Relaxed surfaces of CuAlBe2Te4 (I-42m)

Miller indices refer to the conventional cell with roughly a = 5.8 Å, c = 11.6 Å. A slab's termination, or an adsorbate's site, needn't be the most stable one. Unless it was free, the lattice is the bulk crystal's, which may come from another functional.

A (110) slab (3 Al, 6 Be, 3 Cu and 12 Te atoms), relaxed in r2SCAN+rVV10 with the first 8 atoms held:
24
Lattice="7.146 0 0 -2.4149 6.7256 0 0 0 24.5803" pbc="T T F"
Al 0 0 11.241
Te -0.066 2.611 11.241
Cu 2.366 3.363 11.241
Te 2.251 5.906 11.241
Be 3.573 0 13.297
Te 3.639 2.467 13.256
Be -1.207 3.363 13.297
Te -1.142 5.83 13.339
Te -0.223 2.626 7.018
Te 2.184 6.048 7.018
Cu 6.814 0.233 7.696
Al 1.989 3.628 7.72
Be -1.174 3.347 9.15
Be 1.184 6.699 9.15
Te 3.677 2.44 9.232
Te -1.118 5.813 9.163
Te -0.108 2.488 15.318
Te 2.353 5.986 15.318
Al 2.354 3.371 15.385
Cu -2.275 6.627 15.522
Be 3.184 0.163 16.877
Be 5.653 3.674 16.877
Te 3.576 2.511 17.534
Te -1.17 5.85 17.719

A (102) slab (5 Al, 10 Be, 5 Cu and 20 Te atoms), relaxed in r2SCAN+rVV10:
40
Lattice="5.8145 0 0 0 16.4888 0 0 0 22.6805" pbc="T T F"
Te 4.499 1.885 6.775
Te 4.443 10.114 6.945
Te 4.277 14.53 7.133
Te 4.213 6.184 7.281
Cu 5.391 12.343 7.64
Be 5.528 16.424 7.733
Be 5.482 8.17 7.83
Al 5.242 3.932 8.051
Cu 3.323 2.208 9.073
Al 3.051 10.381 9.113
Te 1.668 0.078 9.167
Te 1.533 12.507 9.197
Be 3.028 14.474 9.178
Te 1.518 8.21 9.298
Be 2.902 6.215 9.357
Te 1.579 4.139 9.475
Be 0.133 12.429 11.193
Al 0.203 0.043 11.34
Te 4.435 6.139 11.319
Cu 5.808 8.287 11.34
Te 4.467 14.404 11.274
Te 4.467 2.17 11.407
Te 4.435 10.435 11.362
Be 0.133 4.145 11.487
Te 1.579 12.435 13.206
Be 2.902 10.36 13.323
Te 1.518 8.364 13.383
Te 1.668 0.007 13.513
Be 3.028 2.1 13.502
Te 1.533 4.067 13.484
Al 3.051 6.193 13.567
Cu 3.323 14.366 13.608
Al 5.242 12.642 14.629
Be 5.528 0.15 14.948
Be 5.482 8.404 14.85
Cu 5.391 4.231 15.041
Te 4.213 10.39 15.4
Te 4.277 2.045 15.547
Te 4.443 6.46 15.735
Te 4.499 14.689 15.906

A (101) slab (6 Al, 12 Be, 6 Cu and 24 Te atoms), relaxed in r2SCAN+rVV10 with the first 22 atoms held:
48
Lattice="7.146 0 0 -2.4149 10.6231 0 0 0 29.8781" pbc="T T F"
Te 0.066 1.53 11.754
Te 2.432 6.841 11.754
Cu 4.78 1.054 12.336
Cu 0 6.365 12.336
Te 3.507 3.18 12.918
Te -1.273 8.491 12.918
Be 1.207 2.645 13.638
Be 3.573 7.956 13.638
Te 0.114 4.755 14.304
Te 2.48 10.067 14.304
Al 4.78 4.236 14.939
Al 0 9.548 14.939
Te 1.142 1.115 15.574
Te 3.507 6.427 15.574
Be 5.988 0.516 16.241
Be 1.207 5.827 16.241
Te 4.847 2.583 16.96
Te 0.066 7.895 16.96
Cu 2.415 2.107 17.542
Cu 4.78 7.419 17.542
Te 1.142 4.233 18.124
Te 3.507 9.545 18.124
Te 5.772 2.367 7.568
Te 1.136 7.341 7.591
Cu 6.865 0.269 7.929
Be -0.741 7.028 8.896
Be 3.879 1.872 8.972
Te 2.499 3.805 8.994
Te 4.881 8.893 9.182
Al 2.303 8.348 9.609
Al 0.063 3.118 9.651
Te 5.875 5.275 10.411
Te 1.11 10.604 10.37
Be 3.519 4.77 11.022
Be -1.207 10.106 11.08
Be 1.225 9.018 18.782
Be 6.022 3.662 18.872
Te 2.482 0.436 19.476
Te 4.801 5.769 19.504
Al 7.112 0.034 20.211
Al 2.35 5.093 20.279
Te 1.058 7.404 20.685
Be 3.585 2.003 20.911
Te 5.959 2.272 20.897
Be -1.323 7.302 20.985
Cu 2.79 8.462 21.966
Te 2.409 3.521 22.246
Te 5.068 9.099 22.342

A (001) slab (3 Al, 6 Be, 3 Cu and 12 Te atoms), relaxed in r2SCAN+rVV10:
24
Lattice="5.8145 0 0 0 5.8145 0 0 0 31.7942" pbc="T T F"
Te 4.25 1.321 8.409
Te 1.564 4.494 8.409
Be 0 2.907 8.6
Al 0 0 10.049
Cu 2.907 2.907 9.981
Te 1.487 1.496 11.607
Te 4.328 4.319 11.607
Be 2.907 0 12.972
Be 0 2.907 12.976
Te 4.391 1.422 14.341
Te 1.424 4.393 14.341
Cu 0 0 15.897
Al 2.907 2.907 15.897
Te 1.424 1.422 17.453
Te 4.391 4.393 17.453
Be 2.907 0 18.822
Be 0 2.907 18.818
Te 4.328 1.496 20.187
Te 1.487 4.319 20.187
Al 0 0 21.745
Cu 2.907 2.907 21.813
Be 0 2.907 23.195
Te 1.564 1.321 23.385
Te 4.25 4.494 23.385
